Relaxed crystal structures

Sm2WN4 (Fddd), relaxed in r2SCAN:
{"group": "Fddd", "origin": 2, "cell": {"a": 6.617, "b": 10.48, "c": 12.752}, "sites": [["Sm", "16f", 0.125, 0.4339, 0.125], ["W", "8a", 0.125, 0.125, 0.125], ["N", "32h", 0.035, 0.2595, 0.4491]]}

SrWN3 (P21/c), relaxed in r2SCAN:
{"group": "P2_1/c", "cell": {"a": 5.577, "b": 5.286, "c": 12.49, "beta": 72.67}, "sites": [["Sr", "4e", 0.5852, 0.7287, 0.1132], ["W", "4e", 0.0886, 0.178, 0.1647], ["N", "4e", 0.3882, 0.3112, 0.0994], ["N", "4e", -0.1624, 0.4274, 0.2374], ["N", "4e", -0.0166, 1.0334, 0.0524]]}
